Relaxed point defects in In2SbAs (P-4m2)

Each is one defect in a periodic cell, named by the atoms that it adds and removes. Nearby atoms may have rearranged, and its site needn't be the most stable one. Unless it was free, the lattice is the bulk crystal's, which may come from another functional.

W in place of one In atom (As12In23Sb12W, charge -1, atomic moments summing to 1.6 μB), loosely relaxed in r2SCAN+rVV10:
48
Lattice="-4.4563 -8.9126 -6.3086 4.4563 -8.9126 6.3086 -8.9126 4.4563 6.3086" pbc="T T T"
As -6.568 -6.681 -3.256
In -2.189 -13.371 -1.687
In -6.68 -8.92 -1.74
In -2.256 -8.919 -1.718
In -6.685 -4.453 -1.735
In -2.263 -4.462 -1.726
Sb -4.441 -13.379 0.001
Sb -8.905 -8.899 -0.026
Sb -4.474 -8.919 -0.007
Sb -0.032 -8.941 -0.012
Sb -8.91 -4.456 -0.025
Sb -4.476 -4.457 -0.006
Sb -0.044 -4.446 -0.006
Sb -0.021 -13.609 0.127
Sb -0.012 -17.575 0.155
In 0.009 -11.227 1.637
In 0.014 -2.154 1.634
In -4.466 -11.149 1.677
In -8.904 -6.673 1.67
In -4.469 -6.691 1.678
In 0.011 -6.695 1.669
In -8.878 -2.227 1.665
In -4.456 -2.221 1.668
W 0.047 -15.584 1.852
As -2.223 -11.133 3.124
As -11.13 -6.683 3.139
As -2.226 -6.691 3.141
As -11.171 -2.241 3.081
As -2.218 -2.245 3.127
As -6.694 -11.126 3.159
As -6.694 -6.691 3.175
As -6.666 -2.229 3.165
In -2.213 -8.92 4.61
In 2.289 -8.917 4.638
In -6.701 -4.453 4.627
In -2.22 -4.46 4.616
In -6.715 -0.001 4.633
In -6.75 -13.337 4.656
In -6.735 -8.919 4.66
Sb -4.45 -8.908 6.297
Sb 0.019 -8.9 6.302
Sb -4.455 -4.461 6.305
In -4.451 -6.693 7.999
In -0.014 -6.685 8.017
In -4.455 -2.221 7.976
As -6.682 -6.686 9.451
As -2.252 -6.663 9.507
As -6.681 -2.234 9.458

W in place of one In atom (As12In23Sb12W, charge -3), loosely relaxed in r2SCAN+rVV10:
48
Lattice="-4.4563 -8.9126 -6.3086 4.4563 -8.9126 6.3086 -8.9126 4.4563 6.3086" pbc="T T T"
As -2.386 -6.703 -3.317
As -6.54 -6.637 -3.21
In -2.265 -4.518 -1.765
In -2.196 -13.363 -1.688
In -6.688 -8.873 -1.72
In -2.24 -8.857 -1.746
In -6.74 -4.432 -1.685
Sb -4.437 -13.376 0.021
Sb -8.909 -8.878 0.008
Sb -4.454 -8.908 -0.002
Sb -0.031 -8.928 -0.001
Sb -8.973 -4.389 0.005
Sb -4.466 -4.418 -0.016
Sb -0.051 -4.436 0.004
Sb -0.057 -13.571 0.145
Sb -0.076 -17.589 0.187
In 0.024 -11.207 1.66
In -4.451 -11.133 1.691
In -4.442 -6.656 1.66
In 0.036 -6.681 1.671
In -8.869 -6.625 1.669
In -4.403 -2.204 1.687
In 0.087 -2.155 1.661
W -0.031 -15.569 1.788
In -8.905 -2.207 1.758
As -2.211 -6.671 3.146
As -2.174 -2.221 3.148
As -6.686 -11.1 3.171
As -2.216 -11.109 3.153
As -11.064 -6.666 3.175
As -6.656 -6.647 3.171
As -6.626 -2.208 3.173
In -2.244 -8.894 4.637
In 2.268 -8.938 4.634
In -6.694 -4.425 4.635
In -2.218 -4.437 4.63
In -6.717 0.015 4.646
In -6.832 -13.32 4.672
In -6.794 -8.883 4.653
Sb -4.495 -8.932 6.299
Sb 0.008 -8.886 6.308
Sb -4.447 -4.464 6.328
In -4.43 -6.721 8.007
In -4.444 -2.209 7.991
In 0.026 -6.688 8.053
As -6.654 -6.7 9.464
As -2.229 -6.656 9.518
As -6.667 -2.237 9.47

W in place of one In atom (As12In23Sb12W, charge -2, atomic moments summing to 2.2 μB), relaxed in r2SCAN+rVV10:
48
Lattice="-4.4563 -8.9126 -6.3086 4.4563 -8.9126 6.3086 -8.9126 4.4563 6.3086" pbc="T T T"
W -4.446 -6.694 -4.413
As -6.622 -6.697 -3.245
As -2.277 -6.703 -3.223
In -2.138 -13.376 -1.685
In -6.672 -8.914 -1.723
In -2.232 -8.899 -1.712
In -6.7 -4.48 -1.719
In -2.244 -4.492 -1.719
Sb -4.405 -13.401 0.008
Sb -0.019 -8.951 0.018
Sb -8.899 -8.901 -0.002
Sb -4.454 -8.915 0.005
Sb -8.938 -4.458 -0.026
Sb -4.468 -4.459 -0.007
Sb -0.037 -4.457 0.03
Sb -0.006 -13.654 0.146
Sb -0.03 -17.58 0.175
In -0.009 -11.261 1.641
In -4.476 -11.161 1.674
In -8.897 -6.661 1.685
In -4.46 -6.681 1.691
In 0.016 -6.705 1.696
In -8.891 -2.251 1.693
In -4.435 -2.228 1.68
In 0.027 -2.155 1.654
As -2.232 -11.151 3.135
As -2.199 -2.253 3.149
As 2.207 -11.175 3.154
As -6.691 -11.142 3.169
As -11.118 -6.674 3.161
As -6.681 -6.674 3.182
As -2.22 -6.701 3.165
As -6.652 -2.241 3.163
In -2.209 -8.94 4.63
In 2.311 -8.939 4.627
In -2.195 -4.467 4.639
In -6.689 -4.448 4.644
In -6.797 -13.369 4.659
In -6.761 -8.921 4.652
In -6.713 -0.029 4.657
Sb -4.464 -8.948 6.289
Sb 0.038 -8.907 6.308
Sb -4.439 -4.479 6.322
In -4.483 -6.735 7.993
In -0.06 -6.702 8.04
In -4.448 -2.228 7.987
As -2.296 -6.712 9.51
As -6.668 -2.244 9.469

W in place of one In atom (As12In23Sb12W, atomic moments summing to 0.9 μB), relaxed in r2SCAN+rVV10:
48
Lattice="-4.4563 -8.9126 -6.3086 4.4563 -8.9126 6.3086 -8.9126 4.4563 6.3086" pbc="T T T"
Sb -4.426 -8.724 -6.153
As -6.561 -6.682 -3.248
As -2.349 -6.693 -3.202
In -2.201 -13.38 -1.664
In -6.681 -8.931 -1.738
In -2.26 -8.938 -1.693
In -6.68 -4.439 -1.728
In -2.26 -4.441 -1.69
Sb -4.487 -8.92 -0.004
Sb -0.028 -8.934 -0.008
Sb -8.906 -4.472 -0.018
Sb -4.487 -4.457 0.003
Sb -0.024 -4.445 -0.007
Sb 0.004 -13.564 0.138
In 0.009 -11.193 1.666
In -4.468 -11.142 1.685
In -8.92 -6.695 1.672
In -4.478 -6.695 1.684
In 0.007 -6.689 1.677
In -8.947 -2.236 1.66
In -4.498 -2.224 1.679
In -0.006 -2.19 1.666
W 0.009 -15.594 1.792
As -2.229 -11.124 3.134
As -2.233 -6.682 3.136
As -2.248 -2.25 3.126
As -6.696 -11.128 3.16
As -11.139 -6.708 3.154
As -6.71 -6.697 3.172
As -6.726 -2.235 3.156
In -6.707 -13.346 4.633
In -2.226 -8.906 4.607
In -6.706 -4.458 4.623
In -2.235 -4.46 4.609
In -6.709 -0.005 4.62
In -6.714 -8.918 4.652
In 2.277 -8.897 4.658
Sb -4.45 -8.905 6.307
Sb 0 -8.908 6.308
Sb -4.461 -4.458 6.301
Sb -0.004 -4.45 6.306
Sb -4.453 0.006 6.273
In -4.453 -6.681 7.992
In -0.006 -6.675 7.989
In -4.45 -2.22 7.969
As -6.672 -6.662 9.47
As -2.234 -6.669 9.485
As -6.671 -2.226 9.461

W in place of one In atom (As12In23Sb12W, charge +2, atomic moments summing to 0.9 μB), relaxed in r2SCAN+rVV10:
48
Lattice="-4.4563 -8.9126 -6.3086 4.4563 -8.9126 6.3086 -8.9126 4.4563 6.3086" pbc="T T T"
Sb -4.436 -8.734 -6.158
As -6.553 -6.695 -3.297
As -2.318 -6.68 -3.27
In -2.244 -13.387 -1.685
In -6.661 -8.968 -1.705
In -2.257 -8.944 -1.68
In -6.649 -4.419 -1.698
In -2.257 -4.413 -1.679
Sb -4.455 -13.343 0.008
Sb -4.469 -8.906 0.005
Sb -8.906 -4.497 -0.029
Sb -4.469 -4.484 0.026
Sb -0.011 -4.441 -0.015
Sb 0 -13.541 0.155
In -8.875 -2.233 1.616
In 0.014 -11.155 1.708
In -4.444 -11.124 1.693
In -8.922 -6.712 1.672
In -4.479 -6.709 1.723
In -0.003 -6.688 1.672
In -4.493 -2.243 1.686
In -0.004 -2.211 1.696
W 0.017 -15.595 1.809
As -6.689 -11.129 3.137
As -2.223 -6.689 3.144
As -2.243 -2.25 3.125
As -2.218 -11.125 3.152
As -11.131 -6.7 3.154
As -6.727 -6.706 3.177
As -6.714 -2.244 3.163
In -6.673 -13.334 4.598
In -6.692 -8.935 4.629
In -2.216 -8.898 4.62
In 2.235 -8.868 4.627
In -6.696 -4.47 4.616
In -2.226 -4.47 4.609
In -6.702 -0.012 4.61
Sb -4.457 -8.886 6.305
Sb 0.012 -8.926 6.324
Sb -8.924 -4.476 6.29
Sb -4.456 -4.458 6.284
Sb -4.451 0.012 6.255
In -4.437 -2.224 7.947
In -4.44 -6.663 7.985
In -0.046 -6.674 7.957
As -6.658 -2.211 9.431
As -2.238 -6.676 9.491
As -6.652 -6.649 9.467

W in place of one In atom (As12In23Sb12W, charge +2, atomic moments summing to 1 μB), relaxed in HSE06:
48
Lattice="-4.4563 -8.9126 -6.3086 4.4563 -8.9126 6.3086 -8.9126 4.4563 6.3086" pbc="T T T"
Sb -4.443 -8.719 -6.147
As -6.546 -6.697 -3.307
As -2.328 -6.68 -3.278
In -2.243 -13.396 -1.677
In -6.656 -8.976 -1.694
In -2.26 -8.954 -1.673
In -6.646 -4.416 -1.693
In -2.267 -4.404 -1.67
Sb -4.457 -13.34 0.004
Sb -4.466 -8.905 0.009
Sb -8.908 -4.498 -0.03
Sb -4.471 -4.482 0.029
Sb -0.012 -4.439 -0.018
Sb 0.005 -13.555 0.164
In -8.877 -2.233 1.601
In 0.014 -11.159 1.709
In -4.447 -11.128 1.686
In -8.912 -6.709 1.668
In -4.475 -6.706 1.718
In -0.003 -6.686 1.67
In -4.49 -2.238 1.681
In -0.002 -2.206 1.696
W 0.017 -15.593 1.806
As -6.694 -11.132 3.136
As -2.222 -11.126 3.149
As -2.223 -6.689 3.147
As -2.242 -2.252 3.125
As -11.126 -6.707 3.153
As -6.72 -6.711 3.179
As -6.716 -2.243 3.159
In -6.675 -13.332 4.604
In -6.686 -8.943 4.634
In -2.223 -8.9 4.624
In 2.228 -8.865 4.636
In -6.691 -4.472 4.62
In -2.23 -4.471 4.615
In -6.697 -0.01 4.612
Sb -4.458 -8.886 6.308
Sb 0.003 -8.927 6.321
Sb -8.923 -4.475 6.291
Sb -4.456 -4.456 6.288
Sb -4.45 0.016 6.259
In -0.044 -6.671 7.938
In -4.438 -2.221 7.937
In -4.44 -6.661 7.978
As -6.657 -2.214 9.433
As -2.233 -6.672 9.484
As -6.651 -6.646 9.468

W in place of one In atom (As12In23Sb12W, charge +1, atomic moments summing to 1.8 μB), relaxed in HSE06:
48
Lattice="-4.4563 -8.9126 -6.3086 4.4563 -8.9126 6.3086 -8.9126 4.4563 6.3086" pbc="T T T"
As -6.564 -6.683 -3.255
As -2.33 -6.691 -3.236
In -2.223 -13.395 -1.664
In -6.661 -8.935 -1.716
In -2.256 -8.939 -1.687
In -6.657 -4.442 -1.709
In -2.257 -4.434 -1.686
Sb -4.46 -13.351 -0.004
Sb -4.468 -8.915 0
Sb -0.016 -8.938 -0.013
Sb -8.902 -4.484 -0.022
Sb -4.467 -4.463 0.011
Sb -0.013 -4.435 -0.015
Sb 0.016 -17.662 0.119
Sb 0.008 -13.53 0.119
In -8.909 -2.236 1.627
In 0.016 -11.171 1.702
In -4.449 -11.136 1.68
In -8.915 -6.701 1.67
In -4.47 -6.697 1.689
In 0.002 -6.686 1.668
In -4.487 -2.229 1.678
In -0.004 -2.2 1.694
W 0.011 -15.596 1.776
As -6.689 -11.132 3.147
As -2.221 -11.129 3.148
As -2.226 -6.686 3.141
As -2.244 -2.243 3.135
As -11.132 -6.711 3.159
As -6.706 -6.708 3.169
As -6.719 -2.239 3.161
In -6.684 -13.339 4.624
In -6.69 -8.934 4.643
In -2.226 -8.903 4.618
In 2.24 -8.88 4.646
In -6.694 -4.471 4.623
In -2.235 -4.465 4.614
In -6.692 -0.002 4.618
Sb -4.453 -8.895 6.311
Sb 0.001 -8.917 6.312
Sb -4.459 -4.456 6.3
Sb -4.443 0.011 6.27
In -4.44 -6.669 7.983
In -0.012 -6.672 7.951
In -4.444 -2.217 7.955
As -6.669 -2.222 9.447
As -6.656 -6.656 9.474
As -2.216 -6.667 9.479

W in place of one In atom (As12In23Sb12W, atomic moments summing to 0.9 μB), relaxed in HSE06:
48
Lattice="-4.4563 -8.9126 -6.3086 4.4563 -8.9126 6.3086 -8.9126 4.4563 6.3086" pbc="T T T"
As -6.566 -6.683 -3.25
As -2.228 -11.169 -3.151
As -2.347 -6.694 -3.206
In -2.204 -13.387 -1.654
In -6.674 -8.929 -1.733
In -2.261 -8.938 -1.691
In -6.673 -4.444 -1.724
In -2.261 -4.442 -1.69
Sb -4.483 -8.919 -0.002
Sb -0.029 -8.935 -0.007
Sb -8.903 -4.469 -0.022
Sb -4.48 -4.452 0.005
Sb -0.025 -4.443 -0.006
Sb 0.018 -17.624 0.145
Sb 0 -13.574 0.132
In 0.008 -11.201 1.661
In -4.466 -11.142 1.68
In -8.919 -6.69 1.67
In -4.474 -6.69 1.678
In 0.004 -6.688 1.673
In -8.947 -2.232 1.653
In -4.491 -2.22 1.674
In -0.003 -2.178 1.657
W 0.009 -15.595 1.792
As -2.229 -11.127 3.135
As -2.234 -6.684 3.141
As -2.244 -2.247 3.127
As -6.697 -11.133 3.159
As -6.705 -6.702 3.171
As -6.723 -2.234 3.153
In -6.712 -13.347 4.644
In -2.229 -8.91 4.614
In -6.705 -4.46 4.626
In -2.237 -4.46 4.615
In -6.705 -0.003 4.623
In -6.717 -8.925 4.66
In 2.27 -8.897 4.665
Sb -4.454 -8.899 6.306
Sb -0.002 -8.908 6.306
Sb -4.464 -4.46 6.304
Sb -0.007 -4.449 6.305
Sb -4.448 0.009 6.276
In -4.453 -6.68 7.993
In -0.001 -6.676 7.978
In -4.453 -2.22 7.967
As -6.676 -6.66 9.471
As -2.227 -6.666 9.481
As -6.674 -2.229 9.463

W in place of one In atom (As12In23Sb12W, charge +3), loosely relaxed in HSE06:
48
Lattice="-4.4563 -8.9126 -6.3086 4.4563 -8.9126 6.3086 -8.9126 4.4563 6.3086" pbc="T T T"
As -6.481 -6.687 -3.312
As -2.374 -6.676 -3.31
In -2.276 -13.399 -1.687
In -6.657 -8.976 -1.683
In -2.274 -8.962 -1.669
In -6.637 -4.397 -1.683
In -2.278 -4.394 -1.676
Sb -4.456 -13.336 0.021
Sb -4.471 -8.898 0.012
Sb -8.901 -4.508 -0.021
Sb -4.467 -4.494 0.032
Sb 0.014 -17.613 0.154
Sb -0.008 -13.556 0.169
In -8.859 -2.241 1.596
W 0.019 -15.6 1.747
In -4.449 -11.119 1.692
In 0.011 -11.112 1.733
In -8.908 -6.723 1.665
In -4.476 -6.71 1.73
In -0.015 -6.689 1.673
In -4.499 -2.258 1.688
In -0.012 -2.262 1.735
As -6.704 -11.122 3.138
As -11.121 -6.707 3.148
As -2.253 -2.247 3.134
As -2.224 -11.118 3.155
As -6.726 -6.71 3.181
As -2.224 -6.694 3.157
As -6.721 -2.242 3.17
In -6.635 -13.331 4.585
In -6.663 -8.937 4.631
In -2.215 -8.896 4.641
In 2.185 -8.867 4.614
In -6.684 -4.475 4.616
In -2.223 -4.476 4.62
In -6.696 -0.006 4.61
Sb -4.456 -8.886 6.324
Sb 0.01 -8.941 6.343
Sb -8.92 -4.468 6.274
Sb -4.454 -4.45 6.283
Sb -8.93 0.008 6.277
Sb -4.455 0.013 6.253
In -0.043 -6.675 7.937
In -4.44 -2.221 7.932
In -4.425 -6.649 7.967
As -6.656 -2.211 9.428
As -2.224 -6.674 9.486
As -6.641 -6.643 9.459

W in place of one In atom (As12In23Sb12W, charge -1, atomic moments summing to 1.6 μB), relaxed in HSE06:
48
Lattice="-4.4563 -8.9126 -6.3086 4.4563 -8.9126 6.3086 -8.9126 4.4563 6.3086" pbc="T T T"
As -6.578 -6.682 -3.271
In -2.18 -13.379 -1.667
In -6.675 -8.908 -1.74
In -2.25 -8.921 -1.72
In -6.68 -4.463 -1.737
In -2.259 -4.461 -1.726
Sb -8.901 -8.9 -0.025
Sb -4.469 -8.917 -0.011
Sb -0.031 -8.942 -0.01
Sb -8.904 -4.456 -0.029
Sb -4.472 -4.455 -0.009
Sb -0.04 -4.441 -0.005
Sb -0.023 -13.629 0.136
Sb -0.018 -17.558 0.155
In 0.004 -11.237 1.625
In 0.013 -2.141 1.619
In -4.468 -11.149 1.669
In -8.907 -6.673 1.668
In -4.468 -6.688 1.673
In 0.008 -6.691 1.66
In -8.873 -2.228 1.652
In -4.448 -2.218 1.663
W 0.06 -15.588 1.859
As -2.226 -11.137 3.124
As 2.217 -11.135 3.145
As -11.138 -6.694 3.14
As -2.227 -6.69 3.141
As -11.149 -2.24 3.086
As -2.213 -2.24 3.128
As -6.694 -11.13 3.158
As -6.694 -6.699 3.176
As -6.663 -2.228 3.159
In -2.219 -8.923 4.613
In -6.699 -4.456 4.63
In -2.222 -4.458 4.62
In -6.711 0.003 4.635
In -6.756 -13.335 4.674
In -6.744 -8.928 4.678
In 2.289 -8.912 4.653
Sb -4.452 -8.905 6.298
Sb 0.011 -8.899 6.301
Sb -4.457 -4.465 6.31
Sb 0.01 -4.467 6.307
In -4.458 -6.693 8.002
In -0.015 -6.684 8.011
In -4.457 -2.22 7.973
As -2.255 -6.657 9.504
As -6.686 -2.234 9.457

W in place of one In atom (As12In23Sb12W, charge -3, atomic moments summing to 1.6 μB), loosely relaxed in HSE06:
48
Lattice="-4.4563 -8.9126 -6.3086 4.4563 -8.9126 6.3086 -8.9126 4.4563 6.3086" pbc="T T T"
As -2.333 -6.669 -3.261
As -6.617 -6.675 -3.23
In -2.239 -8.865 -1.757
In -2.143 -13.361 -1.709
In -6.667 -8.9 -1.722
In -6.703 -4.457 -1.713
In -2.243 -4.483 -1.743
Sb -4.399 -13.389 0.003
Sb -8.895 -8.881 0.001
Sb -4.439 -8.898 -0.006
Sb -0.024 -8.943 -0.01
Sb -0.027 -4.461 0.016
Sb -8.95 -4.419 -0.034
Sb -4.453 -4.446 -0.018
Sb -0.058 -17.555 0.148
Sb -0.054 -13.672 0.152
In -0.004 -11.259 1.612
In 0.052 -2.135 1.609
In -4.471 -11.143 1.661
In -4.453 -6.666 1.674
In 0.028 -6.709 1.671
In -8.884 -6.624 1.661
In -8.905 -2.232 1.719
In -4.407 -2.22 1.674
W -0.021 -15.607 1.879
As -2.226 -11.133 3.126
As -11.098 -6.652 3.138
As -2.171 -2.244 3.137
As -6.69 -11.129 3.157
As -6.672 -6.653 3.17
As -2.211 -6.695 3.152
As -6.627 -2.223 3.151
In -2.23 -8.93 4.635
In 2.293 -8.935 4.611
In -2.191 -4.459 4.633
In -6.685 -4.43 4.629
In -6.702 -0.015 4.647
In -6.816 -13.353 4.652
In -6.809 -8.907 4.656
Sb -4.493 -8.948 6.281
Sb 0.031 -8.901 6.296
Sb -4.436 -4.477 6.315
In -4.471 -6.737 7.982
In -0.036 -6.695 8.03
In -4.442 -2.221 7.971
As -6.693 -6.707 9.442
As -2.281 -6.701 9.498
As -6.66 -2.246 9.455

W in place of one In atom (As12In23Sb12W, charge -2, atomic moments summing to 2.3 μB), relaxed in HSE06:
48
Lattice="-4.4563 -8.9126 -6.3086 4.4563 -8.9126 6.3086 -8.9126 4.4563 6.3086" pbc="T T T"
W -4.438 -6.693 -4.413
As -6.625 -6.697 -3.242
In -2.137 -13.381 -1.673
In -6.673 -8.904 -1.717
In -2.232 -8.897 -1.712
In -6.696 -4.489 -1.714
In -2.243 -4.496 -1.716
Sb -4.41 -13.4 0.009
Sb -0.018 -8.956 0.018
Sb -8.902 -8.904 0.003
Sb -4.455 -8.913 0.002
Sb -8.933 -4.455 -0.023
Sb -4.464 -4.462 -0.005
Sb -0.033 -4.452 0.03
Sb -0.01 -13.673 0.142
Sb -0.036 -17.557 0.171
In -0.006 -11.275 1.627
In 0.029 -2.138 1.638
In -4.472 -11.158 1.669
In -8.903 -6.661 1.681
In -4.46 -6.683 1.686
In 0.017 -6.705 1.685
In -8.894 -2.249 1.689
In -4.43 -2.227 1.675
As -2.228 -11.159 3.134
As -11.179 -2.245 3.091
As -2.195 -2.245 3.15
As 2.202 -11.175 3.154
As -6.691 -11.149 3.165
As -11.125 -6.677 3.161
As -6.684 -6.685 3.181
As -2.22 -6.701 3.162
As -6.651 -2.239 3.16
In -2.214 -8.945 4.631
In 2.309 -8.939 4.64
In -6.69 -4.453 4.643
In -2.197 -4.465 4.64
In -6.799 -13.367 4.677
In -6.764 -8.933 4.667
In -6.71 -0.022 4.655
Sb -4.464 -8.943 6.293
Sb 0.029 -8.907 6.307
Sb -4.441 -4.48 6.322
In -4.484 -6.731 7.996
In -0.046 -6.702 8.036
In -4.453 -2.23 7.986
As -2.287 -6.701 9.504
As -6.674 -2.246 9.471
